Relaxed structures from a DFT study of S at the coincidence interface of Rh(111) with N-terminated wurtzite AlN(000-1)

They can include metastable forms and reference structures, such as a clean host or a free molecule. Learned potentials proposed many of the starting structures, and made any amorphous part.

A slab (Al36N36Rh84S, net moment 5.1 μB), relaxed in r2SCAN with the first 30 atoms held:
157
Lattice="8.0621 4.6547 0 -8.0621 4.6547 0 0 0 36.51" pbc="T T F"
N -0.891 1.541 13.892
N -3.589 3.099 13.892
N 1.785 3.099 13.892
N -6.266 4.657 13.892
N -0.891 4.657 13.892
N 4.484 4.657 13.892
N -3.578 6.196 13.892
N 1.796 6.196 13.892
N -0.902 7.754 13.892
Al -2.676 1.566 14.522
Al 2.699 1.566 14.522
Al -0.02 3.099 14.522
Al 5.354 3.098 14.522
Al -2.675 4.632 14.522
Al 2.699 4.632 14.522
Al 0.012 6.221 14.522
Al 2.667 7.753 14.522
Al 0.012 9.287 14.522
Rh -0.451 0.773 16.915
Rh -4.474 3.101 16.915
Rh -1.79 3.099 16.866
Rh 0.9 3.101 16.915
Rh 3.584 3.099 16.866
Rh -5.821 5.422 16.915
Rh -3.138 5.429 16.915
Rh -0.447 5.422 16.915
Rh 2.237 5.428 16.915
Rh 4.928 5.422 16.915
Rh -1.787 7.756 16.915
Rh 0.897 7.754 16.866
S 0.228 1.55 5.282
N 0.054 0.259 6.387
N 0.049 2.864 6.401
N 5.392 3.133 6.546
N 0.008 6.202 6.466
N -5.403 3.121 6.615
N -2.668 4.626 6.625
N -5.346 6.209 6.559
N 5.347 6.211 6.594
N 2.66 4.649 6.685
Al -0.829 4.662 6.876
Al -3.565 6.253 6.949
Al -0.889 7.731 6.854
Al -3.625 3.049 7.005
Al -6.19 4.686 7.042
Al 4.515 4.665 6.989
Al 1.741 6.251 6.968
Al 1.848 3.037 7.073
Al -1.081 1.552 7.255
N -0.878 4.601 8.843
N -0.862 7.802 8.847
N -3.558 6.194 8.92
N 1.8 6.191 8.935
N -3.59 3.114 8.964
N 1.778 3.099 8.964
N 4.459 4.645 8.959
N -6.286 4.663 8.957
N -0.906 1.547 9.066
Al -0.006 6.205 9.396
Al -2.663 7.761 9.434
Al 0.004 3.107 9.55
Al -2.67 4.644 9.471
Al 2.683 4.654 9.51
Al -5.352 6.199 9.488
Al 5.326 6.203 9.526
Al 2.678 7.756 9.476
Al 0.011 9.294 9.545
N 0 3.107 11.438
N -2.673 4.65 11.398
N 2.685 4.648 11.423
N -5.365 6.204 11.409
N -0.009 6.201 11.359
N 5.363 6.203 11.433
N -2.676 7.754 11.383
N 2.682 7.754 11.408
N 0.003 9.298 11.439
Al -0.902 1.544 11.978
Al -3.59 3.106 11.971
Al 1.797 3.098 11.983
Al 4.48 4.643 11.971
Al -6.261 4.652 11.977
Al -0.892 4.664 11.979
Al -3.568 6.203 11.961
Al 1.783 6.202 11.959
Al -0.898 7.743 11.971
Rh -3.124 2.305 19.093
Rh -0.442 2.34 19.093
Rh 2.25 2.305 19.092
Rh -7.188 4.647 19.093
Rh -4.48 4.649 19.105
Rh -1.813 4.647 19.093
Rh 0.894 4.649 19.105
Rh 3.561 4.647 19.093
Rh 6.269 4.649 19.105
Rh -3.129 6.995 19.093
Rh -0.437 6.96 19.093
Rh 2.245 6.995 19.093
Rh -1.786 1.545 21.281
Rh 0.893 1.546 21.276
Rh -5.83 3.879 21.281
Rh -3.141 3.865 21.281
Rh -0.455 3.879 21.281
Rh 2.234 3.865 21.281
Rh 4.92 3.879 21.281
Rh -4.474 6.2 21.281
Rh -1.795 6.2 21.276
Rh 0.901 6.2 21.28
Rh 3.58 6.2 21.276
Rh -0.454 8.52 21.281
Rh -0.451 0.77 23.478
Rh -4.482 3.096 23.478
Rh -1.795 3.096 23.478
Rh 0.893 3.096 23.478
Rh 3.58 3.096 23.478
Rh -5.827 5.424 23.477
Rh -3.138 5.425 23.478
Rh -0.452 5.424 23.477
Rh 2.236 5.425 23.478
Rh 4.922 5.424 23.477
Rh -1.794 7.751 23.478
Rh 0.893 7.751 23.478
Rh -3.139 2.321 25.683
Rh -0.451 2.32 25.682
Rh 2.236 2.321 25.683
Rh -7.169 4.648 25.683
Rh -4.482 4.648 25.683
Rh -1.794 4.648 25.683
Rh 0.892 4.648 25.683
Rh 3.581 4.648 25.683
Rh 6.267 4.648 25.683
Rh -3.138 6.975 25.682
Rh -0.451 6.976 25.683
Rh 2.236 6.975 25.682
Rh -1.795 1.545 27.862
Rh 0.892 1.545 27.862
Rh -5.826 3.872 27.862
Rh -3.138 3.873 27.862
Rh -0.451 3.872 27.862
Rh 2.236 3.873 27.862
Rh 4.924 3.872 27.862
Rh -4.483 6.2 27.862
Rh -1.795 6.199 27.862
Rh 0.892 6.2 27.862
Rh 3.58 6.2 27.862
Rh -0.451 8.527 27.862
Rh -0.454 0.767 30.015
Rh -4.485 3.095 30.015
Rh -1.798 3.095 30.015
Rh 0.89 3.095 30.015
Rh 3.577 3.095 30.015
Rh -5.829 5.422 30.015
Rh -3.141 5.422 30.015
Rh -0.454 5.422 30.015
Rh 2.234 5.422 30.015
Rh 4.921 5.422 30.015
Rh -1.798 7.749 30.015
Rh 0.89 7.749 30.015

A slab (Al36N36Rh84S, net moment 6 μB), relaxed in r2SCAN with the first 30 atoms held:
157
Lattice="8.0621 4.6547 0 -8.0621 4.6547 0 0 0 36.51" pbc="T T F"
N -0.891 1.541 13.892
N -3.589 3.099 13.892
N 1.785 3.099 13.892
N -6.266 4.657 13.892
N -0.891 4.657 13.892
N 4.484 4.657 13.892
N -3.578 6.196 13.892
N 1.796 6.196 13.892
N -0.902 7.754 13.892
Al -2.676 1.566 14.522
Al 2.699 1.566 14.522
Al -0.02 3.099 14.522
Al 5.354 3.098 14.522
Al -2.675 4.632 14.522
Al 2.699 4.632 14.522
Al 0.012 6.221 14.522
Al 2.667 7.753 14.522
Al 0.012 9.287 14.522
Rh -0.451 0.773 16.915
Rh -4.474 3.101 16.915
Rh -1.79 3.099 16.866
Rh 0.9 3.101 16.915
Rh 3.584 3.099 16.866
Rh -5.821 5.422 16.915
Rh -3.138 5.429 16.915
Rh -0.447 5.422 16.915
Rh 2.237 5.428 16.915
Rh 4.928 5.422 16.915
Rh -1.787 7.756 16.915
Rh 0.897 7.754 16.866
N 0.001 3.099 6.498
N -2.686 7.754 6.498
N 2.688 7.754 6.498
N -2.686 4.651 6.665
N 2.688 4.651 6.666
N -5.374 6.202 6.666
N 0.001 6.202 6.666
N 5.376 6.202 6.665
N 0.001 9.305 6.666
Al -0.857 1.612 6.997
Al -3.657 3.099 6.997
Al 1.718 3.099 6.997
Al -6.232 4.586 6.997
Al -0.857 4.586 6.997
Al 4.518 4.586 6.997
Al -3.545 6.267 6.997
Al 1.83 6.267 6.997
Al -0.97 7.754 6.997
N -0.9 1.537 8.942
N -3.571 3.099 8.941
N 1.804 3.099 8.942
N -6.275 4.661 8.942
N -0.9 4.661 8.942
N 4.474 4.661 8.942
N -3.588 6.192 8.942
N 1.787 6.192 8.942
N -0.883 7.754 8.942
Al 0.001 3.099 9.47
Al -2.686 4.65 9.5
Al 2.689 4.65 9.5
Al -5.373 6.203 9.5
Al 0.001 6.203 9.5
Al 5.376 6.203 9.5
Al -2.687 7.754 9.47
Al 2.688 7.754 9.47
Al 0.001 9.305 9.5
N 0 3.099 11.398
N -2.685 4.649 11.414
N 2.689 4.649 11.414
N -5.373 6.203 11.414
N 0.002 6.204 11.414
N 5.377 6.204 11.414
N -2.688 7.754 11.398
N 2.687 7.754 11.398
N 0.002 9.304 11.414
Al -0.893 1.547 11.974
Al -3.586 3.099 11.974
Al 1.788 3.099 11.974
Al -6.267 4.651 11.974
Al -0.893 4.651 11.974
Al 4.482 4.651 11.974
Al -3.58 6.201 11.974
Al 1.795 6.202 11.974
Al -0.899 7.754 11.974
Rh -3.124 2.305 19.091
Rh -0.441 2.339 19.094
Rh 2.249 2.304 19.094
Rh -7.188 4.646 19.089
Rh -4.482 4.648 19.106
Rh -1.813 4.646 19.094
Rh 0.894 4.649 19.103
Rh 3.562 4.646 19.094
Rh 6.271 4.648 19.107
Rh -3.13 6.995 19.091
Rh -0.437 6.962 19.094
Rh 2.245 6.996 19.094
Rh -1.786 1.545 21.28
Rh 0.893 1.547 21.281
Rh -5.828 3.878 21.286
Rh -3.14 3.865 21.279
Rh -0.455 3.88 21.279
Rh 2.234 3.866 21.279
Rh 4.92 3.879 21.279
Rh -4.474 6.2 21.28
Rh -1.795 6.2 21.275
Rh 0.901 6.2 21.28
Rh 3.581 6.2 21.275
Rh -0.454 8.52 21.286
Rh -0.449 0.769 23.482
Rh -4.481 3.096 23.479
Rh -1.791 3.095 23.476
Rh 0.893 3.096 23.479
Rh 3.577 3.094 23.476
Rh -5.829 5.422 23.482
Rh -3.141 5.422 23.476
Rh -0.453 5.427 23.476
Rh 2.237 5.428 23.476
Rh 4.925 5.421 23.476
Rh -1.794 7.75 23.479
Rh 0.893 7.753 23.482
Rh -3.151 2.328 25.661
Rh -0.456 2.32 25.689
Rh 2.241 2.32 25.688
Rh -7.169 4.648 25.693
Rh -1.794 4.648 25.681
Rh 0.893 4.633 25.661
Rh 3.58 4.648 25.681
Rh -4.48 4.652 25.688
Rh 6.265 4.652 25.688
Rh -3.126 6.982 25.661
Rh -0.449 6.972 25.688
Rh 2.234 6.971 25.689
Rh -1.794 1.544 27.859
Rh 0.893 1.54 27.868
Rh -5.83 3.874 27.868
Rh -3.14 3.869 27.858
Rh -0.447 3.873 27.858
Rh 2.233 3.873 27.858
Rh 4.925 3.868 27.858
Rh -4.485 6.198 27.86
Rh -1.797 6.202 27.858
Rh 0.892 6.201 27.859
Rh 3.583 6.202 27.858
Rh -0.447 8.529 27.868
Rh -4.444 3.07 30.014
Rh -1.794 3.096 30.006
Rh 0.89 3.142 30.014
Rh 3.572 3.095 30.008
Rh -3.143 5.417 30.008
Rh -0.457 5.426 30.007
Rh 2.237 5.424 30.007
Rh 4.923 5.417 30.007
Rh -1.84 7.725 30.015
Rh -0.489 0.788 30.101
Rh -5.796 5.441 30.1
Rh 0.89 7.708 30.101
S -7.174 4.645 31.684

A slab (Al36N36Rh84S, net moment 11 μB), relaxed in r2SCAN with the first 30 atoms held:
157
Lattice="8.0621 4.6547 0 -8.0621 4.6547 0 0 0 36.51" pbc="T T F"
N -0.891 1.541 13.892
N -3.589 3.099 13.892
N 1.785 3.099 13.892
N -6.266 4.657 13.892
N -0.891 4.657 13.892
N 4.484 4.657 13.892
N -3.578 6.196 13.892
N 1.796 6.196 13.892
N -0.902 7.754 13.892
Al -2.676 1.566 14.522
Al 2.699 1.566 14.522
Al -0.02 3.099 14.522
Al 5.354 3.098 14.522
Al -2.675 4.632 14.522
Al 2.699 4.632 14.522
Al 0.012 6.221 14.522
Al 2.667 7.753 14.522
Al 0.012 9.287 14.522
Rh -0.451 0.773 16.915
Rh -4.474 3.101 16.915
Rh -1.79 3.099 16.866
Rh 0.9 3.101 16.915
Rh 3.584 3.099 16.866
Rh -5.821 5.422 16.915
Rh -3.138 5.429 16.915
Rh -0.447 5.422 16.915
Rh 2.237 5.428 16.915
Rh 4.928 5.422 16.915
Rh -1.787 7.756 16.915
Rh 0.897 7.754 16.866
S -1.426 4.886 3.973
Al -0.908 4.638 6.184
N -0.004 3.095 6.504
N -2.686 7.746 6.546
N -2.688 4.642 6.592
N -0.007 6.182 6.596
N 2.677 7.747 6.574
N 2.683 1.551 6.677
N 2.685 4.651 6.668
N 5.367 6.201 6.661
N -0.012 9.301 6.681
Al -0.88 1.604 7.024
Al -3.623 3.126 6.99
Al 1.725 3.108 7.021
Al -6.25 4.603 7.024
Al 4.508 4.594 7.008
Al -3.532 6.215 6.988
Al 1.779 6.24 7.012
Al -0.944 7.711 7.008
N -0.898 1.541 8.947
N -3.58 3.091 8.94
N 1.798 3.097 8.945
N 4.474 4.658 8.947
N -3.596 6.198 8.939
N -0.887 7.763 8.948
N -6.276 4.659 8.958
N 1.796 6.194 8.95
N -0.889 4.657 9.091
Al -2.689 1.552 9.502
Al -0.003 3.105 9.476
Al -2.685 4.649 9.462
Al 2.685 4.652 9.504
Al -5.37 6.204 9.504
Al 0.003 6.204 9.48
Al -2.686 7.747 9.472
Al 2.692 7.749 9.477
Al -0.003 9.304 9.508
N 0.006 3.088 11.416
N -2.697 4.649 11.412
N 2.689 4.648 11.418
N -5.373 6.204 11.418
N 0.008 6.215 11.422
N 5.377 6.202 11.417
N -2.689 7.754 11.403
N 2.688 7.754 11.405
N 0.001 9.306 11.42
Al -0.894 4.654 11.941
Al -0.892 1.546 11.976
Al -3.586 3.102 11.969
Al 1.789 3.097 11.976
Al 4.483 4.65 11.972
Al -6.267 4.651 11.972
Al -3.579 6.199 11.968
Al 1.794 6.203 11.971
Al -0.899 7.754 11.97
Rh -3.124 2.305 19.093
Rh -0.442 2.341 19.093
Rh 2.251 2.305 19.093
Rh -7.188 4.647 19.093
Rh -4.48 4.649 19.105
Rh -1.813 4.647 19.093
Rh 0.894 4.649 19.105
Rh 3.561 4.646 19.093
Rh 6.269 4.649 19.105
Rh -3.129 6.996 19.093
Rh -0.437 6.96 19.092
Rh 2.245 6.995 19.093
Rh -1.786 1.546 21.28
Rh 0.893 1.546 21.275
Rh -5.829 3.879 21.28
Rh -3.141 3.865 21.28
Rh -0.455 3.879 21.28
Rh 2.234 3.865 21.28
Rh 4.92 3.879 21.28
Rh -4.474 6.2 21.28
Rh -1.795 6.2 21.275
Rh 0.901 6.2 21.28
Rh 3.58 6.2 21.275
Rh -0.453 8.52 21.28
Rh -0.451 0.77 23.477
Rh -4.482 3.096 23.477
Rh -1.795 3.096 23.478
Rh 0.893 3.096 23.477
Rh 3.58 3.096 23.478
Rh -5.827 5.424 23.477
Rh -3.138 5.425 23.477
Rh -0.452 5.424 23.477
Rh 2.237 5.425 23.477
Rh 4.923 5.424 23.477
Rh -1.794 7.751 23.477
Rh 0.893 7.751 23.478
Rh -3.139 2.321 25.682
Rh -0.451 2.32 25.682
Rh 2.236 2.321 25.682
Rh -7.169 4.648 25.682
Rh -4.482 4.648 25.682
Rh -1.794 4.648 25.682
Rh 0.893 4.648 25.682
Rh 3.581 4.648 25.682
Rh 6.267 4.648 25.682
Rh -3.138 6.975 25.682
Rh -0.451 6.976 25.682
Rh 2.236 6.975 25.682
Rh -1.795 1.545 27.862
Rh 0.893 1.545 27.862
Rh -5.826 3.872 27.862
Rh -3.138 3.873 27.862
Rh -0.451 3.872 27.862
Rh 2.236 3.873 27.862
Rh 4.924 3.872 27.862
Rh -4.483 6.2 27.861
Rh -1.795 6.2 27.862
Rh 0.892 6.2 27.861
Rh 3.58 6.2 27.862
Rh -0.451 8.527 27.862
Rh -0.454 0.767 30.015
Rh -4.485 3.095 30.015
Rh -1.797 3.095 30.015
Rh 0.89 3.095 30.015
Rh 3.577 3.095 30.015
Rh -5.829 5.422 30.014
Rh -3.141 5.422 30.015
Rh -0.454 5.423 30.014
Rh 2.234 5.422 30.015
Rh 4.921 5.423 30.014
Rh -1.798 7.75 30.015
Rh 0.89 7.75 30.015
